Relaxed point defects in BaNiO3 (P63/mmc)

Each is one defect in a periodic cell, named by the atoms that it adds and removes. Nearby atoms may have rearranged, and its site needn't be the most stable one. Unless it was free, the lattice is the bulk crystal's, which may come from another functional.

One O vacancy (Ba12Ni12O35, charge +2), loosely relaxed in r2SCAN+rVV10:
59
Lattice="0 0 9.5167 8.4241 4.8637 0 0 9.7273 0" pbc="T T T"
Ni 2.787 4.847 -0.001
O 1.538 4.098 1.189
O 4.041 4.13 1.189
O 7.175 4.212 1.202
O 2.783 6.287 1.19
Ba 5.508 6.501 1.192
O 4.379 8.996 1.184
O 6.884 8.965 1.185
O 1.243 9.085 1.201
O 5.637 11.151 1.185
Ba 8.421 11.26 1.192
Ba 2.907 11.359 1.188
Ni 2.788 4.847 2.379
Ni 5.633 9.711 2.375
Ni 8.422 14.474 2.421
O 7.194 5.573 3.511
O 1.228 10.435 3.512
Ba 5.571 3.232 3.597
O 2.795 3.418 3.582
O 1.546 5.587 3.567
O 4.041 5.58 3.559
Ba 2.851 8.097 3.598
O 5.625 8.281 3.577
O 4.381 10.444 3.553
O 6.875 10.449 3.564
O 8.422 13.153 3.612
Ba 8.423 8.158 3.699
Ni 2.799 4.873 4.758
Ni 8.423 4.905 4.778
Ni 5.622 9.735 4.753
O 1.551 4.154 5.948
O 4.049 4.158 5.948
O 2.797 6.32 5.948
Ba 5.578 6.5 5.948
O 4.371 9.022 5.943
O 6.87 9.016 5.944
O 5.622 11.182 5.943
Ba 8.418 11.344 5.946
Ba 2.841 11.362 5.947
O 7.187 4.192 5.959
O 8.422 6.333 5.96
O 1.233 9.054 5.961
Ni 2.799 4.873 7.137
Ni 8.423 4.906 7.143
Ni 5.622 9.736 7.133
Ba -0.001 3.295 8.196
Ba 5.572 3.233 8.301
O 2.796 3.418 8.314
O 1.546 5.585 8.328
O 4.041 5.582 8.338
Ba 2.851 8.097 8.294
O 5.624 8.281 8.31
O 4.381 10.444 8.333
O 6.875 10.449 8.323
O 8.421 13.153 8.307
O 1.227 0.71 8.411
O 7.193 5.574 8.41
Ni 5.634 9.711 9.512
Ni 8.42 14.474 9.499

One O vacancy (Ba12Ni12O35, charge +1, atomic moments summing to 0.9 μB), loosely relaxed in r2SCAN+rVV10:
59
Lattice="0 0 9.5167 8.4241 4.8637 0 0 9.7273 0" pbc="T T T"
Ni 8.422 14.498 0.01
O 1.544 4.091 1.188
O 4.044 4.117 1.189
O 7.181 4.153 1.2
O 2.792 6.275 1.189
Ba 5.546 6.476 1.192
O 1.24 9.015 1.2
O 4.376 8.983 1.185
O 6.876 8.956 1.186
O 5.627 11.14 1.186
Ba 2.878 11.335 1.188
Ba 8.422 11.281 1.192
Ni 2.792 4.838 2.379
Ni 5.627 9.703 2.376
Ni 8.422 14.5 2.39
O 1.235 0.733 3.512
O 7.183 5.597 3.512
Ba 5.601 3.241 3.587
O 2.801 3.417 3.588
O 1.552 5.583 3.562
O 4.043 5.58 3.555
Ba 2.816 8.109 3.589
O 5.618 8.281 3.584
O 4.377 10.445 3.553
O 6.868 10.445 3.56
Ba 8.418 8.141 3.707
O 8.422 13.136 3.656
Ni 2.803 4.876 4.757
Ni 8.422 4.909 4.761
Ni 5.617 9.739 4.754
Ba 2.837 1.637 5.947
O 1.553 4.162 5.947
O 4.055 4.163 5.947
O 2.8 6.324 5.947
Ba 5.59 6.503 5.948
O 4.366 9.027 5.944
O 6.868 9.024 5.945
O 5.621 11.187 5.944
Ba 8.422 11.378 5.949
O 7.18 4.205 5.96
O 8.422 6.354 5.958
O 1.241 9.068 5.959
Ni 2.804 4.876 7.138
Ni 5.617 9.739 7.135
Ni 8.423 4.911 7.157
Ba 8.42 8.143 8.192
Ba 5.6 3.242 8.307
O 2.802 3.418 8.307
O 1.553 5.583 8.332
O 4.044 5.581 8.341
Ba 2.818 8.108 8.305
O 0 8.274 8.262
O 5.618 8.282 8.305
O 4.377 10.445 8.336
O 6.868 10.446 8.33
O 1.235 0.735 8.408
O 7.185 5.598 8.407
Ni 2.793 4.839 9.516
Ni 5.628 9.703 9.513

One Ba vacancy (Ba11Ni12O36, charge -2), loosely relaxed in r2SCAN+rVV10:
59
Lattice="0 0 9.5167 8.4241 4.8637 0 0 9.7273 0" pbc="T T T"
Ni 0.001 9.679 0.009
O 1.605 4.167 1.149
O 6.823 9.031 1.127
O 0.001 1.389 1.167
O 4.089 4.157 1.192
O 2.839 6.324 1.191
O 1.251 8.97 1.21
O 4.338 9.021 1.167
O 5.588 11.187 1.168
O 7.175 13.835 1.209
Ba 2.723 1.669 1.332
Ba 0.005 6.389 1.334
Ba 5.704 6.53 1.331
Ni 2.826 4.872 2.374
Ni 0.001 9.709 2.392
Ni 5.6 9.736 2.35
O 5.569 8.305 3.542
O 4.341 10.464 3.54
O 6.824 10.479 3.542
Ba 5.617 3.245 3.568
O 2.859 3.44 3.562
O 7.169 5.537 3.581
O 1.6 5.615 3.563
O 4.085 5.6 3.564
Ba 2.804 8.105 3.563
O 0.001 8.254 3.581
O 1.256 10.4 3.582
Ni 5.601 9.736 4.731
Ni 2.825 4.872 4.752
Ni 0 9.709 4.771
Ba 2.723 1.671 5.803
Ba 0.004 6.386 5.802
Ba 5.702 6.533 5.806
O 4.089 4.157 5.935
O 2.838 6.324 5.936
O 4.336 9.022 5.912
O 5.586 11.189 5.912
O 0 1.391 5.995
O 1.606 4.169 5.977
O 1.251 8.972 5.953
O 6.821 9.032 5.953
O 7.174 13.835 5.952
Ni 2.851 4.886 7.135
Ni 5.577 9.75 7.112
Ni 0 9.681 7.152
Ba 0.003 3.239 8.324
Ba 5.617 3.244 8.325
O 2.836 3.444 8.322
O 1.594 5.593 8.322
O 4.103 5.609 8.322
O 7.185 5.551 8.341
Ba 2.806 8.105 8.325
O 0.002 8.232 8.339
O 5.593 8.308 8.297
O 1.241 10.413 8.34
O 4.325 10.474 8.299
O 6.833 10.456 8.298
Ni 2.85 4.886 9.508
Ni 5.578 9.749 9.486

One Ni vacancy (Ba12Ni11O36, charge -4), loosely relaxed in r2SCAN+rVV10:
59
Lattice="0 0 9.5167 8.4241 4.8637 0 0 9.7273 0" pbc="T T T"
Ni 2.808 4.863 0
Ni 5.614 9.729 0.001
Ba 2.647 1.531 1.086
Ba 5.776 6.392 1.077
Ba 0.003 6.671 1.078
O 4.049 4.134 1.186
O 1.556 4.155 1.186
O 2.821 6.302 1.187
O 4.375 8.999 1.188
O 6.867 9.019 1.186
O 5.603 11.168 1.188
O 7.025 4.056 1.378
O 8.422 6.482 1.382
O 1.401 8.918 1.38
Ni 0 0 2.313
Ni 2.809 4.864 2.376
Ni 5.616 9.729 2.377
Ba 5.655 3.267 3.547
Ba 2.767 8.128 3.55
O 1.266 0.73 3.596
Ba -0.001 3.196 3.552
O 2.809 3.425 3.565
O 1.563 5.583 3.565
O 4.055 5.582 3.568
O 7.16 5.594 3.593
O 0 8.266 3.595
O 5.617 8.29 3.566
O 4.37 10.448 3.566
O 6.862 10.448 3.569
Ni -0.001 0 4.763
Ni 2.808 4.864 4.758
Ni 5.615 9.729 4.759
O 1.561 4.145 5.948
O 7.157 4.134 5.929
O 8.422 6.326 5.931
O 1.264 8.998 5.933
O 4.368 9.01 5.949
Ba 2.766 1.6 5.977
O 4.052 4.144 5.951
O 2.806 6.302 5.951
Ba 0.002 6.532 5.97
Ba 5.654 6.463 5.972
O 6.86 9.009 5.953
O 5.614 11.168 5.952
Ni 2.806 4.864 7.141
Ni 5.614 9.729 7.141
Ni 8.422 4.864 7.213
O 1.397 0.807 8.148
O 7.021 5.675 8.144
O 8.422 12.973 8.143
O 2.819 3.425 8.33
O 1.555 5.572 8.33
O 4.046 5.594 8.33
O 5.601 8.29 8.33
O 6.866 10.437 8.332
O 4.372 10.458 8.331
Ba 0 3.059 8.444
Ba 5.771 3.336 8.434
Ba 2.645 8.196 8.445

One Ni vacancy (Ba12Ni11O36, charge -3, atomic moments summing to 0.9 μB), loosely relaxed in r2SCAN+rVV10:
59
Lattice="0 0 9.5167 8.4241 4.8637 0 0 9.7273 0" pbc="T T T"
Ni 2.807 4.864 0
Ni 5.615 9.728 0.001
Ba 2.69 1.553 1.115
Ba 5.737 6.417 1.105
Ba 0 6.624 1.106
O 4.05 4.136 1.185
O 1.556 4.154 1.186
O 2.818 6.303 1.187
O 4.374 8.999 1.188
O 6.868 9.017 1.187
O 5.605 11.168 1.187
O 0 1.588 1.357
O 7.05 4.071 1.356
O 1.376 8.933 1.357
Ni 0 0 2.279
Ni 2.808 4.864 2.377
Ni 5.616 9.729 2.378
O 1.257 0.725 3.583
Ba 5.647 3.261 3.553
O 2.809 3.425 3.565
O 1.562 5.583 3.565
O 4.054 5.582 3.567
O 7.167 5.59 3.582
Ba 2.777 8.123 3.556
Ba 8.421 8.072 3.557
O 0.001 8.276 3.582
O 5.616 8.29 3.566
O 4.369 10.449 3.566
O 6.861 10.448 3.568
Ni -0.001 0 4.763
Ni 2.807 4.863 4.758
Ni 5.615 9.729 4.759
O 1.561 4.144 5.949
O 7.166 4.139 5.942
O 8.423 6.316 5.944
O 1.256 9.002 5.944
O 4.368 9.01 5.949
Ba 2.776 1.603 5.97
O 4.053 4.144 5.951
O 2.806 6.302 5.95
Ba 0 6.521 5.965
Ba 5.647 6.469 5.966
O 6.86 9.009 5.952
O 5.614 11.168 5.952
Ni 2.806 4.864 7.139
Ni 5.614 9.728 7.141
Ni 8.423 4.864 7.246
O 1.372 0.794 8.17
O 7.047 5.659 8.168
O 8.423 13.003 8.168
O 2.816 3.424 8.33
O 1.555 5.575 8.33
O 4.047 5.593 8.33
O 5.604 8.288 8.33
O 6.866 10.439 8.331
O 4.372 10.457 8.332
Ba 5.732 3.311 8.408
Ba 8.421 7.968 8.416
Ba 2.686 8.176 8.418

One interstitial O atom (Ba12Ni12O37, charge -2), loosely relaxed in r2SCAN+rVV10:
61
Lattice="0 0 9.5167 8.4241 4.8637 0 0 9.7273 0" pbc="T T T"
Ni 0.119 9.792 0.009
O 0.124 1.509 1.208
O 5.652 3.269 1.164
O 1.436 4.209 1.161
O 3.873 4.238 1.158
Ba 5.618 6.334 1.163
O 2.683 6.368 1.163
O 4.365 8.864 1.161
O 6.858 8.864 1.162
O 1.372 9.077 1.208
O 5.609 10.96 1.157
Ba 2.923 11.412 1.153
Ba 8.297 11.421 1.163
O 7.36 13.974 1.22
Ni 2.689 4.926 2.363
Ni 5.613 9.591 2.362
Ni 0.129 9.799 2.417
Ba -0.001 3.239 3.503
O 2.763 3.453 3.526
O 4.008 5.605 3.529
Ba 2.807 8.106 3.502
O 4.373 10.391 3.526
O 6.86 10.393 3.527
O 1.466 5.638 3.646
O 7.233 5.611 3.581
O 5.617 8.177 3.645
O 0.054 8.317 3.58
O 1.357 10.508 3.716
Ba 5.622 12.972 3.744
Ni 2.779 4.878 4.73
Ni 5.616 9.692 4.73
Ni 0.034 9.744 4.782
O 1.55 4.134 5.917
O 4.047 4.145 5.92
O 2.809 6.313 5.92
Ba 0.019 6.473 5.92
Ba 5.619 6.505 5.919
O 4.358 9 5.917
O 6.874 9 5.919
O 5.614 11.157 5.919
Ba 2.786 11.334 5.938
O 8.419 6.313 5.975
O 1.256 8.994 5.975
O 7.181 13.871 5.965
Ni 2.775 4.877 7.108
Ni 5.614 9.689 7.107
Ni 0.026 9.739 7.158
Ba 5.607 12.961 8.103
O 1.457 5.637 8.188
O 5.612 8.168 8.187
O 1.344 10.5 8.238
O 2.756 3.449 8.31
O 4 5.603 8.316
Ba 2.801 8.1 8.336
Ba 8.416 8.1 8.336
O 4.367 10.386 8.31
O 6.855 10.386 8.316
O 7.223 5.603 8.363
O 0.043 8.311 8.363
Ni 2.683 4.927 9.476
Ni 5.61 9.585 9.476

One interstitial Ba atom (Ba13Ni12O36, charge +2), loosely relaxed in r2SCAN+rVV10:
61
Lattice="0 0 9.5167 8.4241 4.8637 0 0 9.7273 0" pbc="T T T"
Ni 2.799 4.866 0.024
Ni 0.009 9.73 0.001
Ni 5.615 9.704 0.079
Ba 5.603 12.917 0.199
O 0.045 1.469 1.158
O 1.509 4.163 1.178
O 2.761 6.333 1.179
O 4.362 8.941 1.234
O 6.869 8.94 1.235
O 1.298 9.026 1.157
Ba 0.067 6.444 1.292
Ba 5.616 6.549 1.29
Ba 2.739 11.306 1.285
O 3.936 4.209 1.394
O 7.295 4.211 1.366
O 5.614 11.019 1.451
Ni 2.684 4.931 2.418
Ni 0.121 9.794 2.397
Ni 5.615 9.577 2.474
Ba 5.612 3.239 3.611
O 2.707 3.487 3.584
O 3.948 5.633 3.583
O 7.282 5.633 3.562
O 1.422 5.66 3.587
Ba 2.806 8.104 3.612
O 5.615 8.128 3.644
Ba 8.421 8.101 3.612
O 0.098 8.348 3.562
O 4.375 10.326 3.638
O 6.855 10.327 3.637
O 1.383 10.523 3.566
Ni 2.684 4.932 4.75
Ni 0.125 9.796 4.727
Ni 5.616 9.592 4.807
O 3.935 4.207 5.773
O 5.615 11.038 5.835
O 7.3 13.937 5.752
Ba 0.067 6.444 5.932
Ba 5.617 6.571 5.936
Ba 2.749 11.312 5.945
O 0.047 1.471 5.966
O 1.511 4.165 5.99
O 2.765 6.332 5.992
O 1.301 9.029 5.966
O 4.364 8.958 6.045
O 6.868 8.958 6.047
Ba 5.626 3.284 7.006
Ni 2.798 4.866 7.149
Ni 0.015 9.733 7.125
Ni 5.615 9.721 7.203
O 2.878 3.411 8.345
O 4.099 5.523 8.344
O 7.137 5.527 8.318
O 1.598 5.559 8.344
O 1.213 10.425 8.323
O 8.357 13.141 8.318
Ba 2.807 8.1 8.369
Ba 8.422 8.106 8.368
O 5.616 8.326 8.392
O 4.393 10.507 8.404
O 6.835 10.508 8.404

One interstitial Ni atom (Ba12Ni13O36, charge +2), loosely relaxed in r2SCAN+rVV10:
61
Lattice="0 0 9.5167 8.4241 4.8637 0 0 9.7273 0" pbc="T T T"
Ni 2.808 4.863 0.003
Ni 2.809 9.73 0
Ni 5.563 9.726 0
O 4.2 9.047 1.107
O 1.414 9.051 1.108
O 0.053 1.473 1.166
O 1.545 4.221 1.215
O 4.069 4.222 1.217
O 2.806 6.341 1.165
Ba 0.014 6.509 1.161
Ba 5.606 6.506 1.155
O 6.781 9.043 1.189
O 5.563 11.197 1.17
O 7.259 13.907 1.181
Ba 2.81 1.941 1.66
Ni 0.061 0.057 2.369
Ni 2.807 4.95 2.389
Ni 5.553 9.784 2.375
O 7.229 5.596 3.546
O 0.04 8.318 3.525
O 5.576 8.318 3.531
O 1.272 0.762 3.597
Ba 5.659 3.295 3.612
O 2.809 3.478 3.587
O 1.55 5.62 3.593
O 4.064 5.622 3.591
Ba 2.805 8.097 3.571
Ba 8.377 8.155 3.605
O 4.344 10.491 3.603
O 6.811 10.46 3.552
Ni 2.809 4.862 4.76
Ni 0.037 9.726 4.753
Ni 5.579 9.726 4.759
Ba 2.807 1.629 5.946
O 1.554 4.104 5.93
O 4.068 4.105 5.929
O 2.809 6.246 5.933
Ba 5.665 6.431 5.913
O 1.273 8.961 5.911
O 4.345 8.963 5.915
Ba 8.382 11.295 5.909
O 0.041 1.406 5.981
O 6.812 8.992 5.966
O 5.576 11.135 5.986
O 7.23 13.855 5.961
Ni 2.811 4.775 7.133
Ni 0.062 9.668 7.138
Ni 5.554 9.669 7.142
Ba 2.807 7.785 7.859
O 1.547 5.504 8.304
O 4.071 5.506 8.308
O 7.259 5.548 8.323
O 0.055 8.256 8.344
O 5.564 8.254 8.347
O 6.781 10.41 8.331
Ba 0.013 3.218 8.363
O 2.812 3.385 8.358
O 1.418 10.405 8.407
O 4.202 10.405 8.406
Ba 5.604 12.947 8.36
Ni 0.052 9.728 9.513

One interstitial Ni atom (Ba12Ni13O36, charge +1, atomic moments summing to 1 μB), loosely relaxed in r2SCAN+rVV10:
61
Lattice="0 0 9.5167 8.4241 4.8637 0 0 9.7273 0" pbc="T T T"
Ni 2.808 4.863 0.002
Ni 2.809 9.728 -0.001
Ni 5.58 9.726 0.001
O 1.38 9.055 1.129
O 4.234 9.056 1.128
O 0.042 1.476 1.165
O 1.545 4.217 1.212
O 4.068 4.219 1.215
O 7.232 4.179 1.185
O 2.805 6.341 1.166
Ba 0.005 6.516 1.163
Ba 5.612 6.515 1.161
O 6.808 9.043 1.191
O 5.574 11.203 1.166
Ba 2.811 1.918 1.666
Ni 0.043 0.055 2.372
Ni 2.806 4.946 2.387
Ni 5.575 9.782 2.376
O 0.029 8.317 3.53
O 5.589 8.315 3.534
O 1.263 0.763 3.601
Ba 5.664 3.286 3.617
O 2.808 3.476 3.584
O 1.552 5.622 3.59
O 4.059 5.623 3.588
O 7.197 5.611 3.573
Ba 2.807 8.113 3.56
Ba 8.371 8.147 3.611
O 4.354 10.49 3.604
O 6.845 10.475 3.581
Ni 2.808 4.863 4.76
Ni 0.02 9.727 4.754
Ni 5.597 9.725 4.759
O 1.556 4.102 5.932
O 4.063 4.103 5.93
O 2.809 6.25 5.936
Ba 5.671 6.44 5.907
O 1.263 8.962 5.91
O 4.354 8.962 5.914
O 6.844 8.977 5.941
Ba 8.377 11.304 5.902
O 7.196 13.841 5.932
O 0.027 1.41 5.98
O 5.588 11.136 5.983
Ba 2.808 11.34 5.957
Ni 2.81 4.779 7.133
Ni 0.042 9.67 7.137
Ni 5.575 9.671 7.142
Ba 2.806 7.808 7.852
O 1.548 5.507 8.305
O 4.07 5.509 8.309
O 7.234 5.546 8.322
O 0.042 8.249 8.348
O 5.575 8.25 8.349
O 6.809 10.411 8.328
Ba 0.005 3.211 8.356
O 2.811 3.386 8.355
O 1.383 10.397 8.385
O 4.238 10.399 8.386
Ba 5.612 12.938 8.356
Ni 0.038 9.727 9.513

O in place of one Ba atom (Ba11Ni12O37, charge -2), loosely relaxed in r2SCAN+rVV10:
60
Lattice="0 0 9.5167 8.4241 4.8637 0 0 9.7273 0" pbc="T T T"
Ni 0.016 9.675 0.076
O 1.613 4.173 1.126
Ba 5.705 6.509 1.135
O 4.342 9.062 1.121
O 6.818 9.077 1.085
O 5.586 11.243 1.071
O 4.096 4.162 1.176
O 2.847 6.33 1.176
O 1.284 8.96 1.242
O 0.003 1.364 1.253
Ba 2.709 1.68 1.337
Ba 0.022 6.392 1.309
O 7.197 13.811 1.271
Ni 5.601 9.826 2.282
Ni 2.835 4.878 2.359
Ni 0.036 9.662 2.455
Ba 5.618 3.279 3.535
O 2.869 3.447 3.547
O 4.089 5.61 3.548
O 6.598 7.512 3.507
O 5.505 8.395 3.488
O 4.337 10.498 3.498
O 6.823 10.541 3.493
O 1.61 5.611 3.55
Ba 2.797 8.079 3.557
O 0.066 8.197 3.643
O 1.292 10.357 3.642
O 7.228 5.394 3.668
Ni 2.84 4.876 4.737
Ni 5.606 9.819 4.703
Ni 0.051 9.649 4.843
Ba 2.733 1.679 5.79
Ba 0.021 6.381 5.796
O 4.105 4.162 5.921
O 2.854 6.327 5.919
Ba 5.724 6.506 5.906
O 4.348 9.05 5.857
O 6.822 9.066 5.898
O 5.592 11.233 5.909
O 0.026 1.362 6.044
O 1.621 4.17 5.971
O 7.217 13.801 6.029
O 1.304 8.954 6.063
Ni 2.866 4.891 7.12
Ni 5.585 9.766 7.069
Ni 0.028 9.671 7.222
O 4.324 10.48 8.242
O 6.848 10.462 8.247
Ba 0.037 3.259 8.298
O 2.85 3.452 8.307
O 1.608 5.599 8.304
O 4.122 5.618 8.308
Ba 2.804 8.122 8.318
O 5.606 8.312 8.253
Ba 5.627 12.954 8.298
O 7.193 5.555 8.4
O 0.016 8.229 8.411
O 1.249 10.428 8.417
Ni 5.581 9.774 9.43
Ni 2.861 4.891 9.493

O in place of one Ba atom (Ba11Ni12O37, charge -1, atomic moments summing to 0.9 μB), loosely relaxed in r2SCAN+rVV10:
60
Lattice="0 0 9.5167 8.4241 4.8637 0 0 9.7273 0" pbc="T T T"
Ni 0 9.686 0.102
O 6.843 9.056 1.047
O 1.607 4.172 1.101
O 4.088 4.154 1.143
O 2.835 6.329 1.144
Ba 5.67 6.492 1.115
O 4.369 9.014 1.128
O 5.582 11.179 1.13
Ba 2.707 1.678 1.329
O 8.407 6.253 1.262
Ba 0.025 6.402 1.293
O 1.243 8.992 1.314
O 7.171 13.833 1.295
Ni 2.829 4.878 2.332
Ni 5.646 9.757 2.272
Ni 8.415 14.582 2.481
Ba 5.591 3.237 3.541
O 2.862 3.449 3.523
O 1.606 5.616 3.522
O 4.088 5.615 3.515
O 6.976 7.65 3.483
O 5.729 8.254 3.499
O 4.379 10.379 3.485
O 6.854 10.491 3.485
Ba 2.791 8.091 3.575
O 7.128 5.469 3.688
O 0.01 8.267 3.677
O 1.235 10.42 3.669
Ni 2.833 4.88 4.709
Ni 5.651 9.753 4.698
Ni 0.004 9.715 4.87
Ba 2.729 1.687 5.811
Ba 0.021 6.39 5.818
O 4.372 9.012 5.839
O 5.588 11.182 5.844
O 1.617 4.177 5.938
O 4.098 4.162 5.896
O 2.844 6.334 5.894
O 6.841 9.053 5.922
Ba 5.681 6.497 5.986
O 1.257 8.992 6.042
O 0.001 1.396 6.091
O 7.188 13.834 6.058
Ni 2.855 4.893 7.092
Ni 5.581 9.757 7.064
Ni 0.01 9.686 7.251
O 5.6 8.318 8.244
O 4.317 10.475 8.24
O 6.824 10.477 8.241
Ba 0.03 3.267 8.313
O 2.841 3.45 8.274
O 1.599 5.603 8.275
O 4.116 5.62 8.283
Ba 2.801 8.118 8.318
Ba 5.613 12.959 8.313
O 7.183 5.556 8.429
O 0.01 8.236 8.436
O 1.244 10.425 8.446
Ni 5.579 9.758 9.422
Ni 2.849 4.888 9.465

O in place of one Ni atom (Ba12Ni11O37, charge -2), loosely relaxed in r2SCAN+rVV10:
60
Lattice="0 0 9.5167 8.4241 4.8637 0 0 9.7273 0" pbc="T T T"
Ni 2.771 4.902 0.045
Ni 5.588 9.772 0.121
O 0.932 8.88 0.786
Ba 2.595 1.582 0.97
Ba 5.632 6.474 1.128
O 1.523 4.15 1.229
O 3.984 4.138 1.22
O 2.755 6.321 1.262
O 8.273 6.49 1.258
O 4.29 9.04 1.292
O 6.792 9.014 1.313
O 5.54 11.176 1.333
O 6.735 4.137 1.433
Ba 8.357 11.236 1.449
Ni 8.249 4.878 2.134
Ni 2.785 4.859 2.424
Ni 5.559 9.726 2.5
O 1.295 10.359 3.26
O 0.014 8.227 3.417
Ba 0.019 3.148 3.509
O 7.213 5.572 3.487
Ba 5.615 3.254 3.6
O 2.803 3.429 3.626
O 1.551 5.578 3.637
O 4.051 5.582 3.588
Ba 2.816 8.107 3.612
O 5.607 8.277 3.687
O 4.365 10.435 3.728
O 6.856 10.423 3.66
Ni 0.088 9.692 4.571
Ni 2.825 4.875 4.807
Ni 5.643 9.723 4.882
O 0.089 1.464 5.703
O 1.368 9.009 5.757
O 7.286 13.871 5.793
Ba 2.85 1.656 5.924
Ba 0.029 6.486 5.859
Ba 5.699 6.462 5.88
O 1.594 4.171 6.005
O 4.085 4.178 6.001
O 2.837 6.336 5.983
O 4.425 9.024 6.083
O 6.91 9.024 6.08
O 5.677 11.184 6.055
Ni 0.108 0.134 7.002
Ni 2.822 4.904 7.187
Ni 5.668 9.771 7.262
O 7.114 5.697 7.932
O 1.46 0.91 7.986
O 0.283 8.308 7.988
Ba 2.905 8.165 8.22
O 1.552 5.631 8.349
O 2.825 3.478 8.372
O 4.046 5.632 8.404
Ba 8.407 7.966 8.405
O 5.633 8.34 8.45
O 4.403 10.517 8.417
Ba 5.705 3.391 8.465
O 6.878 10.5 8.492
O 8.308 13.296 9.327

O in place of one Ni atom (Ba12Ni11O37, charge -4), loosely relaxed in r2SCAN+rVV10:
60
Lattice="0 0 9.5167 8.4241 4.8637 0 0 9.7273 0" pbc="T T T"
Ni 5.596 9.736 0.12
Ba 2.653 1.565 1.085
O 1.55 4.169 1.14
O 4.04 4.16 1.145
O 2.803 6.317 1.136
Ba 5.752 6.423 1.079
O 8.417 6.509 1.297
O 4.356 9.019 1.325
O 6.842 9.02 1.318
O 5.588 11.179 1.309
O 6.972 4.106 1.4
O 1.444 8.969 1.405
Ba 8.395 11.404 1.537
Ni 8.42 4.913 2.248
Ni 2.81 4.886 2.325
Ni 5.594 9.747 2.5
O 1.272 0.804 3.504
O 2.817 3.447 3.507
O 1.562 5.606 3.536
O 4.055 5.62 3.504
O 7.144 5.668 3.51
Ba 8.419 8.045 3.521
Ba 5.636 3.331 3.576
Ba 2.782 8.198 3.575
O 8.423 13.188 3.559
O 5.603 8.318 3.694
O 4.369 10.486 3.698
O 6.857 10.47 3.686
Ni 0 0.089 4.66
Ni 2.827 4.88 4.707
Ni 5.607 9.753 4.886
O 0.002 1.57 5.826
O 7.156 4.238 5.8
Ba 0.018 6.461 5.756
O 1.271 9.1 5.8
O 1.586 4.151 5.887
O 4.083 4.161 5.869
O 2.814 6.313 5.899
Ba 2.801 1.635 5.988
Ba 5.629 6.502 5.975
O 4.353 9.037 6.049
O 6.851 9.023 6.077
O 5.629 11.184 6.086
Ni 2.829 4.869 7.087
Ni 8.423 4.981 7.051
Ni 5.6 9.737 7.263
O 8.404 12.964 7.661
O 1.38 0.824 8.069
O 7.035 5.691 8.065
O 1.573 5.564 8.243
O 2.842 3.433 8.282
O 4.053 5.604 8.291
Ba 8.411 7.957 8.445
O 6.839 10.418 8.449
Ba 2.594 8.192 8.535
O 5.566 8.297 8.454
O 4.361 10.47 8.457
Ba 5.83 13.046 8.537
O 0.02 7.77 9.014
Ni 2.801 4.88 9.46

O in place of one Ni atom (Ba12Ni11O37, charge -1, atomic moments summing to 0.9 μB), loosely relaxed in r2SCAN+rVV10:
60
Lattice="0 0 9.5167 8.4241 4.8637 0 0 9.7273 0" pbc="T T T"
Ni 2.774 4.892 0.049
Ni 5.602 9.749 0.123
O 0.919 8.843 0.78
Ba 2.638 1.579 0.974
O 8.258 6.377 1.128
O 1.519 4.133 1.23
O 3.98 4.128 1.232
Ba 5.578 6.471 1.172
O 2.749 6.311 1.262
O 4.296 9.025 1.293
O 6.8 8.989 1.322
O 5.545 11.157 1.328
O 6.721 4.104 1.424
Ba 8.356 11.215 1.454
Ni 8.229 4.853 2.105
Ni 2.775 4.856 2.429
Ni 5.562 9.716 2.501
O 1.26 10.392 3.229
O 7.2 5.597 3.45
O 8.416 13.139 3.409
Ba 0.014 3.181 3.534
Ba 5.597 3.253 3.609
O 2.793 3.435 3.638
O 1.542 5.587 3.641
O 4.041 5.592 3.589
Ba 2.803 8.12 3.612
O 5.603 8.273 3.697
O 4.363 10.433 3.723
O 6.854 10.424 3.661
Ni 0.066 9.738 4.566
Ni 2.82 4.887 4.811
Ni 5.64 9.727 4.883
O 0.078 1.496 5.724
O 1.338 9.059 5.757
O 7.281 13.918 5.813
Ba 2.868 1.672 5.915
Ba 0.023 6.504 5.857
Ba 5.68 6.479 5.891
O 1.592 4.185 6.012
O 4.087 4.193 5.999
O 2.837 6.349 5.989
O 4.424 9.025 6.085
O 6.913 9.025 6.073
O 5.677 11.185 6.061
Ni 0.131 0.15 7.025
Ni 2.83 4.911 7.19
Ni 5.673 9.764 7.262
O 1.49 0.906 7.985
O 7.19 5.674 8.015
O 0.307 8.308 7.979
Ba 2.924 8.149 8.243
Ba 0.022 3.193 8.328
O 2.834 3.475 8.369
O 1.562 5.63 8.355
O 4.057 5.624 8.413
O 5.653 8.322 8.443
O 4.414 10.5 8.426
Ba 5.685 3.347 8.477
O 6.886 10.486 8.493
O 8.314 13.256 9.311

O in place of one Ni atom (Ba12Ni11O37, charge -3, atomic moments summing to 0.9 μB), loosely relaxed in r2SCAN+rVV10:
60
Lattice="0 0 9.5167 8.4241 4.8637 0 0 9.7273 0" pbc="T T T"
Ni 5.593 9.759 0.104
Ba 2.618 1.586 1.022
Ba 5.699 6.444 1.094
O 1.534 4.169 1.155
O 4.014 4.158 1.157
O 2.78 6.325 1.173
O 8.351 6.506 1.315
O 1.25 8.971 1.277
O 4.324 9.033 1.287
O 6.818 9.02 1.299
O 5.562 11.181 1.306
O 6.867 4.127 1.429
Ba 8.362 11.331 1.541
Ni 8.337 4.902 2.227
Ni 2.794 4.878 2.348
Ni 5.57 9.737 2.482
Ba 0.002 3.166 3.533
O 2.804 3.44 3.538
O 4.047 5.608 3.522
O 7.165 5.627 3.532
O 1.282 10.464 3.451
O 8.417 13.139 3.546
Ba 5.613 3.308 3.587
O 1.553 5.598 3.561
Ba 2.789 8.158 3.57
O 5.59 8.295 3.672
O 6.844 10.444 3.666
O 4.353 10.46 3.692
Ni 0.03 0.034 4.655
Ni 2.822 4.881 4.73
Ni 5.61 9.736 4.867
O 0.036 1.525 5.815
O 7.2 4.188 5.833
Ba 0.015 6.472 5.79
O 1.315 9.06 5.799
O 1.586 4.159 5.918
O 4.083 4.17 5.904
O 2.822 6.328 5.915
Ba 5.659 6.479 5.945
Ba 2.814 1.647 5.968
O 4.375 9.029 6.061
O 6.87 9.02 6.055
O 5.644 11.185 6.05
Ni 0.034 0.125 7.058
Ni 2.829 4.884 7.109
Ni 5.628 9.756 7.246
O 0.12 8.154 7.791
O 7.064 5.696 8.04
O 1.41 0.84 8.066
O 2.839 3.456 8.304
O 1.566 5.594 8.26
O 4.054 5.618 8.317
Ba 8.409 7.966 8.436
Ba 2.747 8.165 8.379
O 5.594 8.321 8.435
O 4.38 10.496 8.422
O 6.861 10.464 8.449
Ba 5.818 3.364 8.549
O 0.13 7.969 9.131
Ni 2.786 4.895 9.484
